Relaxed surfaces of TiAl2Ge (I-4m2)

Miller indices refer to the conventional cell with roughly a = 3.8 Å, c = 8.4 Å. A slab's termination, or an adsorbate's site, needn't be the most stable one. Unless it was free, the lattice is the bulk crystal's, which may come from another functional.

A (112) slab (8 Al, 4 Ge and 4 Ti atoms), relaxed in RPBE:
16
Lattice="5.0839 0 0 0 5.4762 0 0 0 21.6211" pbc="T T F"
Al 5.07 2.693 7.08
Al 2.531 1.367 7.282
Ge 2.539 4.177 7.296
Ti 5.024 5.463 7.467
Ge 1.034 1.384 9.646
Ti 3.608 2.734 9.617
Al 1.044 4.092 9.633
Al 3.498 5.471 9.66
Al 4.7 1.354 11.989
Al 2.245 2.733 11.961
Ge 4.71 4.122 11.976
Ti 2.135 5.473 12.004
Ti 0.72 2.725 14.155
Ge 3.204 1.439 14.326
Al 3.212 4.105 14.34
Al 0.673 5.431 14.541

A (112) slab with Cl added as an adsorbate (16 Al, 1 Cl, 8 Ge and 8 Ti atoms), relaxed in RPBE with the first 16 atoms held:
33
Lattice="5.0839 5.4762 0 -5.0839 5.4762 0 0 0 21.6211" pbc="T T F"
Al -0.013 2.693 5.83
Al -0.013 8.169 5.83
Ge -2.545 4.177 6.046
Ge 2.539 4.177 6.046
Al -2.553 6.843 6.032
Al 2.531 6.843 6.032
Ti -0.06 5.463 6.217
Ti 5.024 5.463 6.217
Ge 1.034 1.384 8.396
Ti -1.475 2.734 8.367
Al 1.044 4.092 8.383
Al -1.585 5.471 8.41
Al 3.498 5.471 8.41
Ge 1.034 6.86 8.396
Ti -1.475 8.211 8.367
Al 1.044 9.569 8.383
Al 2.205 2.726 10.695
Ge -0.367 4.11 10.745
Ti 2.123 5.458 10.722
Al -0.369 6.826 10.672
Al 2.251 8.197 10.697
Ge -0.398 9.581 10.72
Al -0.386 1.328 10.769
Ti -2.96 5.477 10.883
Ge -1.699 6.886 12.92
Ti 0.722 8.132 12.874
Ti 0.767 2.644 12.994
Ge 3.148 6.822 13.015
Al -1.829 4.021 13.098
Al 3.204 4.064 13.106
Al 0.711 5.354 13.305
Al -4.523 5.339 13.386
Cl 0.86 1.341 15.187

A (112) slab with OH added as an adsorbate (16 Al, 8 Ge, 1 H, 1 O and 8 Ti atoms), relaxed in RPBE with the first 16 atoms held:
34
Lattice="5.0839 5.4762 0 -5.0839 5.4762 0 0 0 21.6211" pbc="T T F"
Al -0.013 2.693 5.83
Al -0.013 8.169 5.83
Ge -2.545 4.177 6.046
Ge 2.539 4.177 6.046
Al -2.553 6.843 6.032
Al 2.531 6.843 6.032
Ti -0.06 5.463 6.217
Ti 5.024 5.463 6.217
Ge 1.034 1.384 8.396
Ti -1.475 2.734 8.367
Al 1.044 4.092 8.383
Al -1.585 5.471 8.41
Al 3.498 5.471 8.41
Ge 1.034 6.86 8.396
Ti -1.475 8.211 8.367
Al 1.044 9.569 8.383
Al 2.21 2.732 10.69
Ti 2.119 5.465 10.713
Al -0.372 6.834 10.671
Al 2.248 8.202 10.699
Ge -0.402 9.591 10.714
Al -0.386 1.323 10.792
Ge -0.362 4.111 10.75
Ti -2.953 5.48 10.858
Ge -1.697 6.892 12.927
Ti 0.717 8.147 12.87
Ti 0.794 2.642 13.002
Ge 3.1 6.815 13.027
Al -1.826 4.008 13.102
Al 3.235 4.094 13.083
Al 0.701 5.362 13.286
Al -4.434 5.338 13.391
O 0.817 1.268 14.637
H 0.051 1.34 15.234

A (112) slab with OH added as an adsorbate (16 Al, 8 Ge, 1 H, 1 O and 8 Ti atoms), relaxed in RPBE with the first 16 atoms held:
34
Lattice="5.0839 5.4762 0 -5.0839 5.4762 0 0 0 21.6211" pbc="T T F"
Al -0.013 2.693 5.83
Al -0.013 8.169 5.83
Ge -2.545 4.177 6.046
Ge 2.539 4.177 6.046
Al -2.553 6.843 6.032
Al 2.531 6.843 6.032
Ti -0.06 5.463 6.217
Ti 5.024 5.463 6.217
Ge 1.034 1.384 8.396
Ti -1.475 2.734 8.367
Al 1.044 4.092 8.383
Al -1.585 5.471 8.41
Al 3.498 5.471 8.41
Ge 1.034 6.86 8.396
Ti -1.475 8.211 8.367
Al 1.044 9.569 8.383
Al -0.389 1.339 10.724
Al 2.227 2.754 10.733
Ge -0.386 4.104 10.693
Al -0.391 6.843 10.719
Al 2.247 8.213 10.709
Ge -0.355 9.59 10.695
Ti -2.943 5.489 10.757
Ti 2.13 5.474 10.809
Ti 0.693 2.73 12.935
Ti 0.7 8.242 12.884
Ge -1.878 6.929 13.041
Al -1.888 4.116 13.088
Al 3.289 4.159 13.081
Ge 3.263 6.944 13.051
Al 0.549 5.478 13.23
Al -4.365 5.464 13.329
O 1.742 4.184 14.345
H 1.795 4.019 15.303

A (112) slab with OH added as an adsorbate (16 Al, 8 Ge, 1 H, 1 O and 8 Ti atoms), relaxed in RPBE with the first 16 atoms held:
34
Lattice="5.0839 5.4762 0 -5.0839 5.4762 0 0 0 21.6211" pbc="T T F"
Al -0.013 2.693 5.83
Al -0.013 8.169 5.83
Ge -2.545 4.177 6.046
Ge 2.539 4.177 6.046
Al -2.553 6.843 6.032
Al 2.531 6.843 6.032
Ti -0.06 5.463 6.217
Ti 5.024 5.463 6.217
Ge 1.034 1.384 8.396
Ti -1.475 2.734 8.367
Al 1.044 4.092 8.383
Al -1.585 5.471 8.41
Al 3.498 5.471 8.41
Ge 1.034 6.86 8.396
Ti -1.475 8.211 8.367
Al 1.044 9.569 8.383
Ge -0.383 4.119 10.709
Ti -2.944 5.464 10.741
Ti 2.125 5.467 10.75
Al -0.408 6.861 10.706
Al 2.248 8.196 10.709
Ge -0.387 9.586 10.692
Al -0.399 1.339 10.779
Al 2.167 2.723 10.751
Ti 0.715 8.22 12.874
Al 3.3 4.135 13.007
Al -1.918 4.076 13.078
Al 0.53 5.472 13.13
Ge -1.863 6.909 13.064
Ge 3.156 6.872 13.101
Ti 0.725 2.723 13.284
Al -4.379 5.404 13.272
O 0.746 2.753 15.132
H 0.242 3.254 15.789
